Relaxed crystal structures

Nb2FeB2 (P4/mbm), relaxed in r2SCAN:
{"group": "P4/mbm", "cell": {"a": 5.914, "c": 3.268}, "sites": [["Nb", "4g", 0.1812, 0.6812, 0], ["Fe", "2b", 0, 0, 0.5], ["B", "4h", 0.3925, 0.8925, 0.5]]}
